Relaxed surfaces of CsCuThSSe2 (Cmcm)

Miller indices refer to the conventional cell with roughly a = 4.2 Å, b = 16.0 Å, c = 10.7 Å. A slab's termination, or an adsorbate's site, needn't be the most stable one. Unless it was free, the lattice is the bulk crystal's, which may come from another functional.

A (010) slab (4 Cs, 4 Cu, 4 S, 8 Se and 4 Th atoms), relaxed in r2SCAN:
24
Lattice="4.2024 0 0 0 10.7221 0 0 0 32.6791" pbc="T T F"
Cs 0 8.042 8.617
Se 2.101 5.997 10.474
Se 2.101 10.086 10.474
S 0 2.681 11.703
Cu 2.101 8.042 11.85
Th 0 0.038 12.41
Th 0 5.323 12.41
Cu 2.101 2.681 12.95
S 0 8.042 13.101
Se 2.101 0.642 14.327
Se 2.101 4.719 14.327
Cs 2.101 8.042 16.064
Cs 0 2.681 16.615
Se 0 6.003 18.352
Se 0 10.08 18.352
S 2.101 2.681 19.578
Cu 0 8.042 19.729
Th 2.101 5.399 20.269
Th 2.101 10.684 20.269
Cu 0 2.681 20.829
S 2.101 8.042 20.976
Se 0 0.636 22.205
Se 0 4.725 22.205
Cs 2.101 2.681 24.062

A (010) slab (4 Cs, 4 Cu, 4 S, 8 Se and 4 Th atoms), relaxed in r2SCAN:
24
Lattice="4.2024 0 0 0 10.7221 0 0 0 31.63" pbc="T T F"
Cs 0 2.681 8.577
Se 0 5.985 9.949
Se 0 10.098 9.949
S 2.101 2.681 11.157
Cu 0 8.042 11.286
Th 2.101 5.391 11.864
Th 2.101 10.692 11.864
Cu 0 2.681 12.448
S 2.101 8.042 12.6
Se 0 0.647 13.789
Se 0 4.714 13.789
Cs 0 8.042 15.559
Cs 2.101 2.681 16.071
Se 2.101 6.008 17.841
Se 2.101 10.075 17.841
S 0 2.681 19.03
Cu 2.101 8.042 19.183
Th 0 0.03 19.766
Th 0 5.331 19.766
Cu 2.101 2.681 20.344
S 0 8.042 20.474
Se 2.101 0.624 21.681
Se 2.101 4.737 21.681
Cs 2.101 8.042 23.053

A (130) slab (8 Cs, 8 Cu, 8 S, 16 Se and 8 Th atoms), relaxed in r2SCAN:
48
Lattice="10.0968 0 0 0 10.7221 0 0 0 28.8521" pbc="T T F"
Cs 0.613 8.042 8.773
Se 7.609 5.978 8.945
Cu 6.494 8.042 8.914
Se 7.609 10.105 8.945
S 4.245 8.042 9.185
Th 4.985 5.387 9.692
Th 4.985 10.696 9.692
Se 2.143 0.629 9.923
Cs 9.136 2.681 9.877
Se 2.143 4.732 9.923
S 5.396 2.681 10.065
Cu 3.142 2.681 10.838
Cu 3.939 8.042 11.563
Cs 8.18 8.042 12.129
S 1.65 8.042 12.32
Se 5.049 6.022 12.436
Se 5.049 10.061 12.436
Th 2.188 0.018 12.77
Th 2.188 5.343 12.77
Se 9.503 0.665 13.242
Se 9.503 4.696 13.242
S 2.786 2.681 13.264
Cs 6.437 2.681 13.414
Cu 0.504 2.681 14.1
Cu 1.324 8.042 14.752
Cs 5.487 8.042 15.438
Se 2.421 6.026 15.61
S 9.139 8.042 15.588
Se 2.421 10.057 15.61
Th 9.737 5.379 16.082
Th 9.737 10.704 16.082
Se 6.875 0.661 16.416
Se 6.875 4.7 16.416
S 0.178 2.681 16.532
Cs 3.745 2.681 16.724
Cu 7.986 2.681 17.289
Cu 8.782 8.042 18.014
S 6.528 8.042 18.788
Se 9.782 5.99 18.929
Se 9.782 10.093 18.929
Cs 2.789 8.042 18.975
Th 6.94 0.026 19.16
Th 6.94 5.335 19.16
S 7.68 2.681 19.667
Se 4.316 0.617 19.908
Cu 5.431 2.681 19.938
Se 4.316 4.744 19.908
Cs 1.214 2.681 20.079

A (011) slab (6 Cs, 6 Cu, 6 S, 12 Se and 6 Th atoms), relaxed in r2SCAN:
36
Lattice="4.2024 0 0 0 19.0735 0 0 0 30.2748" pbc="T T F"
Cu 0 4.723 8.631
S 2.101 5.656 8.861
Se 0 2.3 9.108
Se 2.101 11.206 10.172
Cs 0 7.928 10.411
Th 2.101 3.551 10.63
Th 0 13.074 10.858
Se 2.101 15.019 10.874
Cs 0 18.225 10.912
Se 0 4.749 12.348
S 2.101 1.423 12.543
Cu 2.101 11.147 12.618
Cu 0 2.471 13.25
S 0 12.223 13.386
Se 2.101 8.884 13.49
Se 0 17.619 14.553
Th 2.101 0.496 15.137
Th 0 10.032 15.137
Cs 2.101 14.717 15.101
Cs 2.101 5.348 15.174
Se 0 2.446 15.722
Se 2.101 11.181 16.784
S 0 7.842 16.889
Cu 0 17.594 17.025
Cu 2.101 8.918 17.657
S 2.101 18.642 17.732
Se 0 15.316 17.927
Cs 0 1.84 19.363
Se 2.101 5.046 19.401
Th 0 6.991 19.417
Th 2.101 16.514 19.645
Cs 0 12.136 19.864
Se 2.101 8.859 20.103
Se 0 17.765 21.167
S 2.101 14.409 21.413
Cu 0 15.342 21.644

A (010) slab (8 Cs, 8 Cu, 8 S, 16 Se and 8 Th atoms), relaxed in r2SCAN:
48
Lattice="8.4048 0 0 0 10.7221 0 0 0 32.6791" pbc="T T F"
Cs 0.047 8.042 8.547
Cs 6.281 2.681 9.065
Se 2.089 5.993 10.478
Se 6.313 5.996 10.452
Se 2.089 10.09 10.478
Se 6.313 10.087 10.452
S 4.194 2.681 11.675
S 8.403 2.681 11.688
Cu 2.139 8.042 11.812
Cu 6.275 8.042 11.83
Th 0.005 0.007 12.411
Th 0.005 5.354 12.411
Th 4.192 5.363 12.371
Th 4.192 10.72 12.371
Cu 2.11 2.681 12.942
Cu 6.288 2.681 12.95
S 4.211 8.042 13.105
S 8.388 8.042 13.107
Se 2.114 0.65 14.313
Se 6.285 0.64 14.309
Se 2.114 4.711 14.313
Se 6.285 4.721 14.309
Cs 2.096 8.042 16.069
Cs 6.308 8.042 16.078
Cs 4.207 2.681 16.61
Cs 8.401 2.681 16.601
Se 0.018 6.001 18.37
Se 4.189 6.011 18.366
Se 0.018 10.082 18.37
Se 4.189 10.072 18.366
S 2.093 2.681 19.574
S 6.321 2.681 19.572
Cu 0.016 8.042 19.729
Cu 4.194 8.042 19.737
Th 2.112 0.002 20.308
Th 2.112 5.359 20.308
Th 6.298 5.368 20.268
Th 6.298 10.715 20.268
Cu 0.029 2.681 20.849
Cu 4.165 2.681 20.867
S 2.11 8.042 21.004
S 6.305 8.042 20.991
Se 4.214 0.632 22.201
Se 8.395 0.635 22.227
Se 4.214 4.729 22.201
Se 8.395 4.726 22.227
Cs 0.022 8.042 23.614
Cs 6.257 2.681 24.132
